Relaxed structures from a DFT study of butanal adsorbed on Si0.5Ge0.5(100)-(2×1), with one H on each dimer atom

They can include metastable forms and reference structures, such as a clean host or a free molecule. Learned potentials proposed many of the starting structures, and made any amorphous part.

A slab (C4Ge28H32OSi28), relaxed in r2SCAN+rVV10 with the first 32 atoms held:
93
Lattice="11.0667 0 0 0 11.0667 0 0 0 32" pbc="T T F"
H 3.598 0.842 5.015
H 9.121 0.841 5.006
H 4.704 1.916 5.021
H 10.257 1.954 5.036
H 0.807 3.582 5.037
H 6.372 3.599 5.017
H 1.93 4.685 5.029
H 7.483 4.721 5.046
H 9.133 6.326 5.044
H 3.584 6.371 5
H 4.724 7.489 5.036
H 10.237 7.505 5.044
H 0.831 9.102 5.049
H 6.342 9.119 5.042
H 1.928 10.234 5.017
H 7.467 10.225 5.018
Ge 2.767 0 5.959
Ge 8.3 0 5.959
Si 0 2.767 5.959
Ge 5.533 2.767 5.959
Ge 2.767 5.533 5.959
Si 8.3 5.533 5.959
Si 0 8.3 5.959
Si 5.533 8.3 5.959
Si 1.383 1.383 7.343
Ge 6.917 1.383 7.343
Si 4.15 4.15 7.343
Ge 9.683 4.15 7.343
Si 1.383 6.917 7.343
Si 6.917 6.917 7.343
Ge 4.15 9.683 7.343
Ge 9.683 9.683 7.343
Si 2.726 2.81 8.673
Si 0.052 5.515 8.701
Ge 5.533 5.534 8.724
Ge 2.754 8.278 8.745
Si 8.257 8.301 8.688
Si 5.547 11.045 8.713
Ge 11.065 0.044 8.76
Ge 8.331 2.742 8.786
Ge 4.117 1.385 9.982
Ge 9.666 6.899 9.985
Si 1.38 4.142 10.133
Si 6.935 4.164 10.063
Si 1.397 9.703 10.06
Si 9.715 1.398 10.225
Ge 4.165 6.922 10.228
Ge 6.889 9.649 10.166
Ge 5.534 2.773 11.364
Si 8.281 5.549 11.36
Ge 11.052 8.322 11.364
Si 2.773 11.058 11.357
Si 0.048 2.777 11.557
Ge 2.739 5.502 11.636
Ge 8.326 11.044 11.607
Si 5.529 8.297 11.665
Si 1.457 1.308 12.8
Ge 9.654 4.238 12.83
Ge 6.829 1.412 12.91
Si 6.989 6.827 12.864
Ge 1.288 7.002 12.949
Si 9.758 9.61 12.891
Si 4.07 9.775 12.856
Ge 4.241 4.076 12.964
Si 0.46 10.639 14.031
Si 4.995 0.454 14.112
Ge 3.259 2.175 14.143
Ge 7.823 3.273 14.115
Si 6.13 5.017 14.109
Si 10.521 6.052 14.134
Ge 8.796 7.785 14.121
Ge 2.208 8.944 14.118
O 4.984 7.775 15.193
H 0.115 11.051 15.426
H 5.35 0.051 15.507
H 5.894 5.309 15.548
H 10.851 5.649 15.535
H 2.829 2.51 15.583
H 8.23 2.932 15.561
H 8.379 8.159 15.555
H 2.501 8.72 15.607
H 3.708 5.35 15.901
H 2.47 6.57 16.039
C 5.007 7.783 16.402
C 3.183 5.981 16.621
H 5.695 8.474 16.937
H 1.726 4.462 17.134
C 4.176 6.915 17.293
C 2.442 5.117 17.631
H 4.889 6.355 17.917
H 3.675 7.589 18.004
H 3.134 4.486 18.195
H 1.89 5.73 18.349

A slab (C4Ge28H32OSi28), relaxed in r2SCAN+rVV10 with the first 32 atoms held:
93
Lattice="11.0667 0 0 0 11.0667 0 0 0 32" pbc="T T F"
H 3.598 0.842 5.015
H 9.121 0.841 5.006
H 4.704 1.916 5.021
H 10.257 1.954 5.036
H 0.807 3.582 5.037
H 6.372 3.599 5.017
H 1.93 4.685 5.029
H 7.483 4.721 5.046
H 9.133 6.326 5.044
H 3.584 6.371 5
H 4.724 7.489 5.036
H 10.237 7.505 5.044
H 0.831 9.102 5.049
H 6.342 9.119 5.042
H 1.928 10.234 5.017
H 7.467 10.225 5.018
Ge 2.767 0 5.959
Ge 8.3 0 5.959
Si 0 2.767 5.959
Ge 5.533 2.767 5.959
Ge 2.767 5.533 5.959
Si 8.3 5.533 5.959
Si 0 8.3 5.959
Si 5.533 8.3 5.959
Si 1.383 1.383 7.343
Ge 6.917 1.383 7.343
Si 4.15 4.15 7.343
Ge 9.683 4.15 7.343
Si 1.383 6.917 7.343
Si 6.917 6.917 7.343
Ge 4.15 9.683 7.343
Ge 9.683 9.683 7.343
Si 2.726 2.808 8.673
Si 0.052 5.514 8.701
Ge 5.534 5.534 8.723
Ge 2.754 8.277 8.744
Si 8.257 8.301 8.688
Si 5.548 11.045 8.713
Ge 11.066 0.044 8.76
Ge 8.332 2.741 8.787
Ge 4.117 1.383 9.982
Ge 9.665 6.899 9.985
Si 1.377 4.137 10.133
Si 6.935 4.164 10.063
Si 1.397 9.702 10.059
Si 9.715 1.397 10.226
Ge 4.167 6.922 10.226
Ge 6.893 9.653 10.167
Ge 5.534 2.773 11.363
Si 8.28 5.548 11.361
Ge 11.054 8.321 11.363
Si 2.774 11.056 11.357
Si 0.045 2.772 11.562
Ge 2.737 5.5 11.627
Ge 8.33 11.046 11.614
Si 5.532 8.3 11.662
Si 1.458 1.301 12.803
Ge 9.65 4.237 12.835
Ge 6.828 1.417 12.915
Si 6.99 6.831 12.863
Ge 1.291 6.997 12.943
Si 9.765 9.608 12.896
Si 4.075 9.775 12.854
Ge 4.235 4.076 12.958
Si 0.475 10.624 14.039
Si 4.995 0.456 14.112
Ge 3.258 2.175 14.14
Ge 7.812 3.284 14.124
Si 6.114 5.029 14.105
Si 10.528 6.049 14.133
Ge 8.802 7.781 14.121
Ge 2.226 8.925 14.119
O 5.147 7.985 15.256
H 0.13 11.037 15.434
H 5.348 0.061 15.509
H 5.849 5.34 15.536
H 10.862 5.646 15.533
H 2.824 2.508 15.578
H 8.216 2.946 15.571
H 8.391 8.153 15.557
H 2.543 8.675 15.597
H 3.67 5.935 15.822
C 5.302 7.969 16.455
H 2.566 6.849 16.816
C 3.457 6.218 16.855
H 6.029 8.665 16.927
H 2.314 4.433 17.314
C 4.622 7.031 17.404
H 4.033 4.297 17.677
C 3.179 4.978 17.693
H 5.43 6.365 17.75
H 4.344 7.599 18.3
H 2.98 5.238 18.736

A slab (C4Ge28H32OSi28), relaxed in r2SCAN+rVV10 with the first 32 atoms held:
93
Lattice="11.0667 0 0 0 11.0667 0 0 0 32" pbc="T T F"
H 3.598 0.842 5.015
H 9.121 0.841 5.006
H 4.704 1.916 5.021
H 10.257 1.954 5.036
H 0.807 3.582 5.037
H 6.372 3.599 5.017
H 1.93 4.685 5.029
H 7.483 4.721 5.046
H 9.133 6.326 5.044
H 3.584 6.371 5
H 4.724 7.489 5.036
H 10.237 7.505 5.044
H 0.831 9.102 5.049
H 6.342 9.119 5.042
H 1.928 10.234 5.017
H 7.467 10.225 5.018
Ge 2.767 0 5.959
Ge 8.3 0 5.959
Si 0 2.767 5.959
Ge 5.533 2.767 5.959
Ge 2.767 5.533 5.959
Si 8.3 5.533 5.959
Si 0 8.3 5.959
Si 5.533 8.3 5.959
Si 1.383 1.383 7.343
Ge 6.917 1.383 7.343
Si 4.15 4.15 7.343
Ge 9.683 4.15 7.343
Si 1.383 6.917 7.343
Si 6.917 6.917 7.343
Ge 4.15 9.683 7.343
Ge 9.683 9.683 7.343
Si 2.723 2.805 8.674
Si 0.049 5.511 8.702
Ge 5.534 5.533 8.721
Ge 2.752 8.279 8.742
Si 8.26 8.305 8.687
Si 5.551 11.048 8.713
Ge 11.064 0.046 8.762
Ge 8.333 2.74 8.789
Ge 4.118 1.382 9.983
Ge 9.664 6.901 9.983
Si 1.356 4.116 10.133
Si 6.935 4.164 10.062
Si 1.397 9.704 10.059
Si 9.719 1.401 10.235
Ge 4.163 6.919 10.218
Ge 6.915 9.675 10.166
Ge 5.535 2.772 11.363
Si 8.283 5.545 11.358
Ge 11.05 8.324 11.362
Si 2.767 11.063 11.359
Si 0.033 2.758 11.6
Ge 2.72 5.481 11.595
Si 5.545 8.314 11.625
Ge 8.349 11.064 11.647
Si 1.459 1.281 12.842
Si 6.989 6.853 12.83
Si 4.095 9.775 12.821
Ge 6.83 1.443 12.942
Ge 4.21 4.074 12.931
Ge 9.626 4.238 12.864
Ge 1.286 6.969 12.91
Si 9.791 9.609 12.924
Si 4.995 0.455 14.109
Ge 3.26 2.177 14.148
Ge 7.738 3.365 14.147
Si 6.032 5.105 14.082
Si 10.524 6.051 14.133
Ge 8.798 7.783 14.12
Ge 2.294 8.842 14.091
Si 0.552 10.553 14.07
O 10.808 2.433 15.311
H 5.342 0.034 15.499
H 5.691 5.513 15.479
H 10.864 5.668 15.537
H 2.693 8.501 15.538
H 0.284 10.879 15.494
H 2.857 2.524 15.592
H 8.062 3.094 15.622
H 8.37 8.152 15.552
H 8.81 0.927 15.895
C 10.773 2.634 16.502
C 9.057 0.769 16.948
H 0.382 3.393 16.955
H 9.702 10.954 16.976
H 7.272 10.69 17.397
C 9.835 1.973 17.465
H 7.1 1.357 17.665
C 7.791 0.514 17.752
H 9.147 2.779 17.768
H 10.395 1.742 18.379
H 8.013 0.373 18.812

A slab (C4Ge28H32OSi28), relaxed in r2SCAN+rVV10 with the first 32 atoms held:
93
Lattice="11.0667 0 0 0 11.0667 0 0 0 32" pbc="T T F"
H 3.598 0.842 5.015
H 9.121 0.841 5.006
H 4.704 1.916 5.021
H 10.257 1.954 5.036
H 0.807 3.582 5.037
H 6.372 3.599 5.017
H 1.93 4.685 5.029
H 7.483 4.721 5.046
H 9.133 6.326 5.044
H 3.584 6.371 5
H 4.724 7.489 5.036
H 10.237 7.505 5.044
H 0.831 9.102 5.049
H 6.342 9.119 5.042
H 1.928 10.234 5.017
H 7.467 10.225 5.018
Ge 2.767 0 5.959
Ge 8.3 0 5.959
Si 0 2.767 5.959
Ge 5.533 2.767 5.959
Ge 2.767 5.533 5.959
Si 8.3 5.533 5.959
Si 0 8.3 5.959
Si 5.533 8.3 5.959
Si 1.383 1.383 7.343
Ge 6.917 1.383 7.343
Si 4.15 4.15 7.343
Ge 9.683 4.15 7.343
Si 1.383 6.917 7.343
Si 6.917 6.917 7.343
Ge 4.15 9.683 7.343
Ge 9.683 9.683 7.343
Si 2.725 2.808 8.674
Si 0.051 5.513 8.702
Ge 5.533 5.534 8.723
Ge 2.754 8.278 8.743
Si 8.257 8.302 8.687
Si 5.548 11.046 8.713
Ge 11.065 0.045 8.76
Ge 8.332 2.741 8.787
Ge 4.118 1.384 9.983
Ge 9.665 6.901 9.983
Si 1.376 4.137 10.135
Si 6.933 4.162 10.062
Si 1.394 9.7 10.058
Si 9.716 1.399 10.227
Ge 4.16 6.917 10.226
Ge 6.9 9.66 10.167
Ge 5.529 2.777 11.365
Si 8.283 5.544 11.355
Ge 11.054 8.318 11.364
Si 2.769 11.057 11.355
Si 0.044 2.772 11.568
Ge 2.73 5.498 11.632
Si 5.532 8.302 11.648
Ge 8.336 11.052 11.623
Si 1.458 1.298 12.811
Ge 9.647 4.241 12.841
Si 6.992 6.835 12.848
Si 4.074 9.774 12.844
Ge 6.828 1.426 12.918
Ge 1.287 6.992 12.943
Si 9.773 9.608 12.899
Ge 4.229 4.079 12.959
Si 0.491 10.612 14.049
Si 4.995 0.455 14.108
Ge 3.26 2.177 14.143
Ge 7.802 3.301 14.132
Si 6.098 5.046 14.099
Si 10.527 6.051 14.139
Ge 8.8 7.783 14.119
Ge 2.237 8.901 14.12
H 0.144 11.025 15.443
H 5.348 0.043 15.501
H 5.83 5.41 15.518
H 10.849 5.649 15.541
O 2.984 5.861 15.475
H 8.371 8.157 15.548
H 2.831 2.505 15.585
H 8.202 2.965 15.581
H 2.589 8.621 15.584
H 4.964 7.399 16.113
C 3.113 5.525 16.628
H 2.513 4.678 17.03
C 4.726 7.442 17.179
H 3.998 8.25 17.29
C 4.08 6.13 17.6
H 6.408 8.711 17.694
H 4.844 5.351 17.751
H 6.741 6.985 17.827
C 5.978 7.752 17.985
H 3.581 6.21 18.573
H 5.764 7.792 19.056

A slab (C4Ge28H32OSi28), relaxed in r2SCAN+rVV10 with the first 32 atoms held:
93
Lattice="11.0667 0 0 0 11.0667 0 0 0 32" pbc="T T F"
H 3.598 0.842 5.015
H 9.121 0.841 5.006
H 4.704 1.916 5.021
H 10.257 1.954 5.036
H 0.807 3.582 5.037
H 6.372 3.599 5.017
H 1.93 4.685 5.029
H 7.483 4.721 5.046
H 9.133 6.326 5.044
H 3.584 6.371 5
H 4.724 7.489 5.036
H 10.237 7.505 5.044
H 0.831 9.102 5.049
H 6.342 9.119 5.042
H 1.928 10.234 5.017
H 7.467 10.225 5.018
Ge 2.767 0 5.959
Ge 8.3 0 5.959
Si 0 2.767 5.959
Ge 5.533 2.767 5.959
Ge 2.767 5.533 5.959
Si 8.3 5.533 5.959
Si 0 8.3 5.959
Si 5.533 8.3 5.959
Si 1.383 1.383 7.343
Ge 6.917 1.383 7.343
Si 4.15 4.15 7.343
Ge 9.683 4.15 7.343
Si 1.383 6.917 7.343
Si 6.917 6.917 7.343
Ge 4.15 9.683 7.343
Ge 9.683 9.683 7.343
Si 2.724 2.809 8.674
Si 0.05 5.513 8.704
Ge 5.536 5.532 8.72
Ge 2.754 8.276 8.741
Si 8.258 8.304 8.69
Si 5.55 11.048 8.715
Ge 11.065 0.042 8.76
Ge 8.332 2.741 8.787
Ge 4.118 1.387 9.983
Ge 9.665 6.899 9.988
Si 1.368 4.13 10.137
Si 6.935 4.165 10.063
Si 1.393 9.694 10.057
Si 9.715 1.397 10.225
Ge 4.165 6.918 10.219
Ge 6.907 9.668 10.17
Si 2.767 11.057 11.347
Ge 5.533 2.779 11.367
Si 8.281 5.546 11.362
Ge 11.048 8.321 11.372
Si 0.035 2.762 11.574
Ge 2.73 5.497 11.617
Si 5.537 8.305 11.638
Ge 8.34 11.064 11.635
Si 1.457 1.286 12.811
Si 6.99 6.845 12.847
Si 4.083 9.78 12.826
Ge 6.828 1.442 12.932
Ge 9.63 4.226 12.851
Ge 1.284 6.98 12.939
Si 9.773 9.613 12.915
Ge 4.223 4.081 12.953
Si 4.994 0.457 14.103
Ge 3.254 2.171 14.135
Si 6.067 5.082 14.116
Si 10.518 6.023 14.142
Ge 8.801 7.785 14.119
Ge 2.268 8.887 14.111
Si 0.507 10.595 14.066
Ge 7.774 3.325 14.166
H 5.338 0.041 15.495
H 5.727 5.501 15.508
H 0.174 11.008 15.463
H 2.814 2.482 15.572
H 8.18 2.979 15.607
H 8.374 8.152 15.551
H 2.681 8.57 15.558
O 10.847 5.505 15.671
H 2.374 5.98 16.016
H 0.339 7.417 16.299
C 0.369 6.375 16.649
H 1.442 3.842 16.929
C 1.794 5.958 16.948
H 3.944 4.202 16.974
H 10.817 6.311 17.549
C 1.901 4.582 17.591
H 2.238 6.714 17.606
C 3.344 4.199 17.887
H 3.414 3.202 18.326
H 1.315 4.572 18.517
H 3.803 4.905 18.584

A slab (C4Ge28H32OSi28), relaxed in r2SCAN+rVV10 with the first 32 atoms held:
93
Lattice="11.0667 0 0 0 11.0667 0 0 0 32" pbc="T T F"
H 3.598 0.842 5.015
H 9.121 0.841 5.006
H 4.704 1.916 5.021
H 10.257 1.954 5.036
H 0.807 3.582 5.037
H 6.372 3.599 5.017
H 1.93 4.685 5.029
H 7.483 4.721 5.046
H 9.133 6.326 5.044
H 3.584 6.371 5
H 4.724 7.489 5.036
H 10.237 7.505 5.044
H 0.831 9.102 5.049
H 6.342 9.119 5.042
H 1.928 10.234 5.017
H 7.467 10.225 5.018
Ge 2.767 0 5.959
Ge 8.3 0 5.959
Si 0 2.767 5.959
Ge 5.533 2.767 5.959
Ge 2.767 5.533 5.959
Si 8.3 5.533 5.959
Si 0 8.3 5.959
Si 5.533 8.3 5.959
Si 1.383 1.383 7.343
Ge 6.917 1.383 7.343
Si 4.15 4.15 7.343
Ge 9.683 4.15 7.343
Si 1.383 6.917 7.343
Si 6.917 6.917 7.343
Ge 4.15 9.683 7.343
Ge 9.683 9.683 7.343
Si 2.726 2.807 8.676
Si 0.051 5.512 8.701
Ge 5.534 5.533 8.722
Ge 2.755 8.275 8.741
Si 8.257 8.303 8.688
Si 5.547 11.052 8.715
Ge 11.064 0.045 8.759
Ge 8.331 2.74 8.787
Ge 4.123 1.393 9.993
Ge 9.665 6.897 9.984
Si 1.37 4.13 10.134
Si 6.932 4.161 10.061
Si 1.397 9.699 10.052
Si 9.714 1.397 10.228
Ge 4.16 6.914 10.223
Ge 6.902 9.667 10.165
Si 2.771 11.053 11.35
Ge 5.534 2.789 11.385
Si 8.284 5.537 11.354
Ge 11.053 8.323 11.359
Si 0.04 2.765 11.573
Ge 2.733 5.485 11.625
Si 5.537 8.302 11.635
Ge 8.336 11.055 11.629
Si 1.459 1.286 12.808
Ge 9.637 4.231 12.85
Si 6.989 6.834 12.831
Si 4.08 9.771 12.835
Ge 6.832 1.431 12.934
Ge 1.283 6.985 12.926
Si 9.774 9.606 12.903
Ge 4.23 4.091 12.989
Si 4.996 0.449 14.108
Ge 3.255 2.163 14.141
Si 6.111 5.067 14.144
Si 10.519 6.05 14.132
Ge 8.795 7.78 14.111
Ge 2.247 8.891 14.114
Si 0.496 10.602 14.056
Ge 7.799 3.299 14.166
H 4.651 7.127 15.142
H 5.342 0.031 15.5
H 10.853 5.66 15.533
H 8.373 8.154 15.541
H 0.158 11.013 15.452
H 2.804 2.454 15.581
H 8.216 2.96 15.605
H 2.624 8.578 15.572
O 5.852 5.516 15.708
H 2.546 5.886 15.736
C 5.144 6.719 16.039
H 3.501 4.538 16.325
H 5.875 7.458 16.381
C 3.027 5.473 16.633
C 4.109 6.434 17.105
H 1.233 4.476 17.344
H 3.663 7.387 17.41
C 1.978 5.192 17.697
H 4.615 6.023 17.985
H 1.451 6.106 17.982
H 2.437 4.778 18.598
